Relaxed crystal structures

NbSe4 (P4/mcc), relaxed in r2SCAN+rVV10:
{"group": "P4/mcc", "cell": {"a": 5.914, "c": 6.398}, "sites": [["Nb", "2a", 0, 0, 0.25], ["Se", "8m", 0.1368, 0.3384, 0]]}

Nb3Se2 (I4/mmm), relaxed in r2SCAN+rVV10:
{"group": "I4/mmm", "cell": {"a": 3.401, "c": 16.912}, "sites": [["Nb", "2a", 0, 0, 0], ["Nb", "4e", 0, 0, 0.4067], ["Se", "4e", 0, 0, 0.1642]]}

Nb5Se4 (I4/m), relaxed in r2SCAN+rVV10:
{"group": "I4/m", "cell": {"a": 9.905, "c": 3.436}, "sites": [["Nb", "2a", 0, 0, 0], ["Nb", "8h", 0.3046, 0.3731, 0], ["Se", "8h", 0.0579, 0.2821, 0]]}

Nb5Se8 (C2/m), relaxed in PBEsol:
{"group": "C2/m", "cell": {"a": 26.549, "b": 3.369, "c": 5.966, "beta": 101.98}, "sites": [["Nb", "2a", 0, 0, 0], ["Nb", "4i", 0.1289, 0, 0.1268], ["Nb", "4i", 0.3707, 0, 0.3622], ["Se", "4i", 0.0633, 0, 0.734], ["Se", "4i", 0.194, 0, 0.8611], ["Se", "4i", 0.3074, 0, 0.6422], ["Se", "4i", 0.4366, 0, 0.7526]]}
